Relaxed point defects in LaCa4Pd3 (I4/mcm)

Each is one defect in a periodic cell, named by the atoms that it adds and removes. Nearby atoms may have rearranged, and its site needn't be the most stable one. Unless it was free, the lattice is the bulk crystal's, which may come from another functional.

One interstitial H atom (Ca8HLa2Pd6), relaxed in r2SCAN with the lattice free:
17
Lattice="-7.6563 0 -0.0002 0 -7.6563 0 11.4843 11.4844 7.2061" pbc="T T T"
Pd -6.686 -4.848 0.031
Pd -0.993 -2.885 0.031
Ca 1.272 -2.584 2.094
Ca -1.294 2.507 2.094
Ca -2.597 -1.281 2.155
Ca 2.575 1.204 2.155
Pd -0.011 -0.038 3.602
H 3.817 -0.038 3.602
Pd 3.817 3.79 3.602
Ca 5.059 1.204 5.049
Ca 2.575 6.376 5.049
Ca 1.271 2.507 5.11
Ca 6.362 5.072 5.111
Pd 8.626 4.771 7.174
La 7.645 7.618 7.205
Pd 6.664 10.465 7.174
La 11.473 11.446 7.205
